Relaxed structures from a DFT study of the gas-phase abstraction Zn(C2H5)2 + CH3 → Zn(CH3CH)(C2H5) + CH4

They can include metastable forms and fragments. Learned potentials proposed many of the starting structures.

A free molecule (4 C, 9 H and 1 Zn atoms, doublet), relaxed in ωB97X-D3(BJ):
14
pbc="F F F"
Zn -0.117 0.115 0.303
C 1.814 0.237 0.555
H 2.011 0.592 1.583
H 2.2 1.034 -0.106
C 2.586 -1.068 0.299
H 3.673 -0.946 0.452
H 2.446 -1.433 -0.733
H 2.258 -1.879 0.971
C -2.013 -0.009 0.052
H -2.586 -0.79 0.576
C -2.876 0.864 -0.813
H -2.317 1.652 -1.341
H -3.668 1.361 -0.22
H -3.41 0.268 -1.579

The reactants' complex (5 C, 13 H and 1 Zn atoms, doublet), relaxed in ωB97X-D3(BJ):
19
pbc="F F F"
Zn 0.086 0.821 0.192
C 2.046 0.738 0.314
H 2.326 0.688 1.383
H 2.451 1.7 -0.049
C 2.707 -0.42 -0.449
H 3.807 -0.417 -0.35
H 2.359 -1.403 -0.09
H 2.485 -0.38 -1.529
C -1.82 1.23 -0.069
H -1.896 2.256 -0.473
H -2.306 1.27 0.923
C -2.584 0.259 -0.982
H -3.648 0.535 -1.095
H -2.564 -0.774 -0.594
H -2.154 0.225 -1.997
C -0.311 -1.497 1.189
H 0.572 -1.543 1.831
H -0.268 -1.977 0.207
H -1.29 -1.31 1.637
